Relaxed crystal structures

LiOsP (P4/nmm), relaxed in r2SCAN:
{"group": "P4/nmm", "origin": 2, "cell": {"a": 3.98, "c": 5.848}, "sites": [["Li", "2c", 0.25, 0.25, 0.3486], ["Os", "2a", 0.75, 0.25, 0], ["P", "2c", 0.25, 0.25, 0.7874]]}

LiBaP (P4/nmm), relaxed in r2SCAN:
{"group": "P4/nmm", "origin": 2, "cell": {"a": 4.556, "c": 7.136}, "sites": [["Ba", "2c", 0.25, 0.25, 0.3172], ["Li", "2a", 0.75, 0.25, 0], ["P", "2c", 0.25, 0.25, 0.7978]]}

Li2Se (P4/nmm), relaxed in r2SCAN:
{"group": "P4/nmm", "origin": 2, "cell": {"a": 3.965, "c": 6.472}, "sites": [["Li", "2c", 0.25, 0.25, 0.364], ["Li", "2a", 0.75, 0.25, 0], ["Se", "2c", 0.25, 0.25, 0.7565]]}
